Relaxed structures: P-6m2 NbN(10-10) on Fm-3m Na2Te(111)

15 cells of NbN(10-10) on 6 of Na2Te(111), with [0001] along [1-21]; the film is strained by +4.0% and +2.6% in the plane and −1.7% along its normal. The learned potential PET-MAD placed the film on the substrate, for up to three pairs of terminations. DFT then relaxed up to 6 Å on each side of the interface, with the rest of the substrate held and the rest of the film rigid, and the same atoms of each slab alone.

The interface (75 N, 60 Na, 75 Nb and 30 Te atoms), relaxed in r2SCAN+rVV10:
240
Lattice="0 8.8469 0 -15.3233 0 0 0 0 44.8" pbc="T T F"
Na -12.767 1.477 6.59
Na -7.659 1.477 6.59
Na -2.552 1.477 6.59
Na -15.321 5.901 6.59
Na -10.213 5.901 6.59
Na -5.106 5.901 6.59
Te -15.319 2.951 7.46
Te -10.211 2.951 7.46
Te -5.104 2.951 7.46
Te -12.765 7.375 7.46
Te -7.657 7.375 7.46
Te -2.55 7.375 7.46
Na -15.316 0.006 8.56
Na -10.208 0.006 8.56
Na -5.101 0.006 8.56
Na -12.762 4.429 8.56
Na -7.655 4.429 8.56
Na -2.547 4.429 8.56
Na -10.22 2.945 10.623
Na -5.112 2.945 10.623
Na -0.004 2.945 10.623
Na -12.774 7.369 10.623
Na -7.666 7.369 10.623
Na -2.558 7.369 10.623
Te -10.216 0 11.671
Te -5.108 0 11.671
Te 0 0 11.671
Te -12.769 4.423 11.671
Te -7.662 4.423 11.671
Te -2.554 4.423 11.671
Na -12.769 1.474 12.714
Na -7.662 1.474 12.714
Na -2.554 1.474 12.714
Na -10.216 5.898 12.714
Na -5.108 5.898 12.714
Na 0 5.898 12.714
Na -10.216 0 14.799
Na -5.108 0 14.799
Na 0 0 14.799
Na -12.769 4.423 14.799
Na -7.662 4.423 14.799
Na -2.554 4.423 14.799
Te -12.769 1.474 15.842
Te -7.662 1.474 15.842
Te -2.554 1.474 15.842
Te -10.216 5.898 15.842
Te -5.108 5.898 15.842
Te 0 5.898 15.842
Na -10.216 2.949 16.884
Na -5.108 2.949 16.884
Na 0 2.949 16.884
Na -12.769 7.372 16.884
Na -7.662 7.372 16.884
Na -2.554 7.372 16.884
Na -12.769 1.474 18.969
Na -7.662 1.474 18.969
Na -2.554 1.474 18.969
Na -10.216 5.898 18.969
Na -5.108 5.898 18.969
Na 0 5.898 18.969
Te -10.216 2.949 20.012
Te -5.108 2.949 20.012
Te 0 2.949 20.012
Te -12.769 7.372 20.012
Te -7.662 7.372 20.012
Te -2.554 7.372 20.012
Na -12.77 4.427 21.037
Na -7.664 4.422 21.022
Na -2.551 4.424 21.022
Na -15.319 8.833 21.074
Na -10.221 8.833 21.075
Na -5.106 8.828 21.082
Na -10.219 2.902 23.133
Na -5.108 2.877 23.103
Na 0 2.905 23.137
Na -12.77 7.352 23.192
Na -7.665 7.353 23.169
Na -2.552 7.354 23.174
Te -7.662 4.363 24.106
Te -2.555 4.373 24.108
Te -12.771 4.404 24.151
Te -10.217 8.818 24.218
Te 0 8.824 24.212
Te -5.107 8.781 24.252
Na -5.129 5.716 25.14
Na -12.76 1.491 25.163
Na -7.594 1.513 25.199
Na -2.632 1.513 25.189
Na -10.114 5.785 25.201
Na -0.084 5.793 25.208
N -12.689 1.861 27.598
N -9.594 1.877 27.631
N -6.594 1.867 27.601
N -3.458 1.866 27.599
N -0.447 1.879 27.637
N -9.665 4.84 27.611
N -6.499 4.838 27.647
N -0.395 4.839 27.608
N -12.681 4.828 27.7
N -3.543 4.836 27.659
N -9.607 7.743 27.675
N -0.438 7.742 27.676
N -12.688 7.764 27.655
N -6.583 7.758 27.663
N -3.467 7.76 27.661
Nb -14.221 0.39 28.2
Nb -11.151 0.389 28.19
Nb -8.093 0.389 28.248
Nb -5.025 0.39 28.151
Nb -1.955 0.389 28.242
Nb -8.096 3.333 28.193
Nb -1.951 3.335 28.195
Nb -14.227 3.352 28.206
Nb -11.145 3.354 28.208
Nb -5.025 3.365 28.214
Nb -8.081 6.315 28.215
Nb -1.97 6.312 28.221
Nb -14.206 6.295 28.251
Nb -11.167 6.291 28.258
Nb -5.022 6.282 28.272
N -14.216 1.869 29.942
N -11.155 1.868 29.939
N -5.024 1.863 29.926
N -8.091 4.816 29.941
N -1.956 4.816 29.945
N -8.087 1.876 29.954
N -1.962 1.875 29.953
N -14.225 4.816 29.966
N -11.147 4.816 29.97
N -5.025 4.813 29.977
N -14.215 7.773 29.965
N -11.156 7.774 29.964
N -8.087 7.765 29.972
N -5.024 7.775 29.958
N -1.961 7.766 29.971
Nb -12.685 0.397 30.768
Nb -9.626 0.397 30.775
Nb -6.549 0.396 30.77
Nb -3.498 0.397 30.769
Nb -0.424 0.397 30.776
Nb -12.686 3.342 30.772
Nb -9.62 3.345 30.768
Nb -6.558 3.343 30.769
Nb -3.49 3.343 30.769
Nb -0.428 3.345 30.769
Nb -12.686 6.294 30.787
Nb -9.617 6.292 30.781
Nb -6.561 6.293 30.783
Nb -3.487 6.293 30.784
Nb -0.429 6.292 30.781
N -12.684 1.87 32.453
N -9.62 1.87 32.453
N -6.555 1.87 32.453
N -3.49 1.87 32.453
N -0.426 1.87 32.453
N -12.684 4.819 32.453
N -9.62 4.819 32.453
N -6.555 4.819 32.453
N -3.49 4.819 32.453
N -0.426 4.819 32.453
N -12.684 7.768 32.453
N -9.62 7.768 32.453
N -6.555 7.768 32.453
N -3.49 7.768 32.453
N -0.426 7.768 32.453
Nb -14.221 0.395 33.285
Nb -11.156 0.395 33.285
Nb -8.091 0.395 33.285
Nb -5.027 0.395 33.285
Nb -1.962 0.395 33.285
Nb -14.221 3.344 33.285
Nb -11.156 3.344 33.285
Nb -8.091 3.344 33.285
Nb -5.027 3.344 33.285
Nb -1.962 3.344 33.285
Nb -14.221 6.293 33.285
Nb -11.156 6.293 33.285
Nb -8.091 6.293 33.285
Nb -5.027 6.293 33.285
Nb -1.962 6.293 33.285
N -14.222 1.87 34.953
N -11.158 1.87 34.953
N -8.093 1.87 34.953
N -5.028 1.87 34.953
N -1.964 1.87 34.953
N -14.222 4.819 34.953
N -11.158 4.819 34.953
N -8.093 4.819 34.953
N -5.028 4.819 34.953
N -1.964 4.819 34.953
N -14.222 7.768 34.953
N -11.158 7.768 34.953
N -8.093 7.768 34.953
N -5.028 7.768 34.953
N -1.964 7.768 34.953
Nb -12.692 0.396 35.804
Nb -9.627 0.396 35.804
Nb -6.562 0.396 35.804
Nb -3.498 0.396 35.804
Nb -0.433 0.396 35.804
Nb -12.692 3.345 35.804
Nb -9.627 3.345 35.804
Nb -6.562 3.345 35.804
Nb -3.498 3.345 35.804
Nb -0.433 3.345 35.804
Nb -12.692 6.294 35.804
Nb -9.627 6.294 35.804
Nb -6.562 6.294 35.804
Nb -3.498 6.294 35.804
Nb -0.433 6.294 35.804
N -12.691 1.869 37.505
N -9.627 1.869 37.505
N -6.562 1.869 37.505
N -3.497 1.869 37.505
N -0.433 1.869 37.505
N -12.691 4.818 37.505
N -9.627 4.818 37.505
N -6.562 4.818 37.505
N -3.497 4.818 37.505
N -0.433 4.818 37.505
N -12.691 7.767 37.505
N -9.627 7.767 37.505
N -6.562 7.767 37.505
N -3.497 7.767 37.505
N -0.433 7.767 37.505
Nb -14.223 0.398 38.225
Nb -11.159 0.398 38.225
Nb -8.094 0.398 38.225
Nb -5.03 0.398 38.225
Nb -1.965 0.398 38.225
Nb -14.223 3.347 38.225
Nb -11.159 3.347 38.225
Nb -8.094 3.347 38.225
Nb -5.03 3.347 38.225
Nb -1.965 3.347 38.225
Nb -14.223 6.296 38.225
Nb -11.159 6.296 38.225
Nb -8.094 6.296 38.225
Nb -5.03 6.296 38.225
Nb -1.965 6.296 38.225

The strained slab of P-6m2 NbN(10-10) alone (75 N and 75 Nb atoms), relaxed in r2SCAN+rVV10:
150
Lattice="0 8.8469 0 -15.3233 0 0 0 0 24" pbc="T T F"
N -12.687 1.855 6.749
N -9.622 1.855 6.749
N -6.557 1.855 6.749
N -3.493 1.855 6.749
N -0.428 1.855 6.749
N -12.687 4.804 6.749
N -9.622 4.804 6.749
N -6.557 4.804 6.749
N -3.493 4.804 6.749
N -0.428 4.804 6.749
N -12.687 7.753 6.749
N -9.622 7.753 6.749
N -6.557 7.753 6.749
N -3.493 7.753 6.749
N -0.428 7.753 6.749
Nb -14.219 0.38 7.296
Nb -11.154 0.38 7.296
Nb -8.09 0.38 7.296
Nb -5.025 0.38 7.296
Nb -1.96 0.38 7.296
Nb -14.219 3.329 7.296
Nb -11.154 3.329 7.296
Nb -8.09 3.329 7.296
Nb -5.025 3.329 7.296
Nb -1.96 3.329 7.296
Nb -14.219 6.278 7.296
Nb -11.154 6.278 7.296
Nb -8.09 6.278 7.296
Nb -5.025 6.278 7.296
Nb -1.96 6.278 7.296
N -14.219 1.855 9.05
N -11.154 1.855 9.05
N -8.089 1.855 9.05
N -5.025 1.855 9.05
N -1.96 1.855 9.05
N -14.219 4.803 9.05
N -11.154 4.803 9.05
N -8.089 4.803 9.05
N -5.025 4.803 9.05
N -1.96 4.803 9.05
N -14.219 7.753 9.05
N -11.154 7.753 9.05
N -8.089 7.753 9.05
N -5.025 7.753 9.05
N -1.96 7.753 9.05
Nb -12.686 0.38 9.864
Nb -9.622 0.38 9.864
Nb -6.557 0.38 9.864
Nb -3.493 0.38 9.864
Nb -0.428 0.38 9.864
Nb -12.686 3.329 9.864
Nb -9.622 3.329 9.864
Nb -6.557 3.329 9.864
Nb -3.493 3.329 9.864
Nb -0.428 3.329 9.864
Nb -12.686 6.278 9.864
Nb -9.622 6.278 9.864
Nb -6.557 6.278 9.864
Nb -3.493 6.278 9.864
Nb -0.428 6.278 9.864
N -12.685 1.854 11.542
N -9.62 1.854 11.542
N -6.556 1.854 11.542
N -3.491 1.854 11.542
N -0.426 1.854 11.542
N -12.685 4.803 11.542
N -9.62 4.803 11.542
N -6.556 4.803 11.542
N -3.491 4.803 11.542
N -0.426 4.803 11.542
N -12.685 7.752 11.542
N -9.62 7.752 11.542
N -6.556 7.752 11.542
N -3.491 7.752 11.542
N -0.426 7.752 11.542
Nb -14.222 0.38 12.374
Nb -11.157 0.38 12.374
Nb -8.092 0.38 12.374
Nb -5.028 0.38 12.374
Nb -1.963 0.38 12.374
Nb -14.222 3.329 12.374
Nb -11.157 3.329 12.374
Nb -8.092 3.329 12.374
Nb -5.028 3.329 12.374
Nb -1.963 3.329 12.374
Nb -14.222 6.278 12.374
Nb -11.157 6.278 12.374
Nb -8.092 6.278 12.374
Nb -5.028 6.278 12.374
Nb -1.963 6.278 12.374
N -14.223 1.855 14.042
N -11.158 1.855 14.042
N -8.094 1.855 14.042
N -5.029 1.855 14.042
N -1.964 1.855 14.042
N -14.223 4.804 14.042
N -11.158 4.804 14.042
N -8.094 4.804 14.042
N -5.029 4.804 14.042
N -1.964 4.804 14.042
N -14.223 7.753 14.042
N -11.158 7.753 14.042
N -8.094 7.753 14.042
N -5.029 7.753 14.042
N -1.964 7.753 14.042
Nb -12.692 0.38 14.893
Nb -9.628 0.38 14.893
Nb -6.563 0.38 14.893
Nb -3.498 0.38 14.893
Nb -0.434 0.38 14.893
Nb -12.692 3.329 14.893
Nb -9.628 3.329 14.893
Nb -6.563 3.329 14.893
Nb -3.498 3.329 14.893
Nb -0.434 3.329 14.893
Nb -12.692 6.278 14.893
Nb -9.628 6.278 14.893
Nb -6.563 6.278 14.893
Nb -3.498 6.278 14.893
Nb -0.434 6.278 14.893
N -12.692 1.854 16.594
N -9.627 1.854 16.594
N -6.563 1.854 16.594
N -3.498 1.854 16.594
N -0.433 1.854 16.594
N -12.692 4.803 16.594
N -9.627 4.803 16.594
N -6.563 4.803 16.594
N -3.498 4.803 16.594
N -0.433 4.803 16.594
N -12.692 7.752 16.594
N -9.627 7.752 16.594
N -6.563 7.752 16.594
N -3.498 7.752 16.594
N -0.433 7.752 16.594
Nb -14.224 0.383 17.314
Nb -11.16 0.383 17.314
Nb -8.095 0.383 17.314
Nb -5.03 0.383 17.314
Nb -1.966 0.383 17.314
Nb -14.224 3.332 17.314
Nb -11.16 3.332 17.314
Nb -8.095 3.332 17.314
Nb -5.03 3.332 17.314
Nb -1.966 3.332 17.314
Nb -14.224 6.281 17.314
Nb -11.16 6.281 17.314
Nb -8.095 6.281 17.314
Nb -5.03 6.281 17.314
Nb -1.966 6.281 17.314
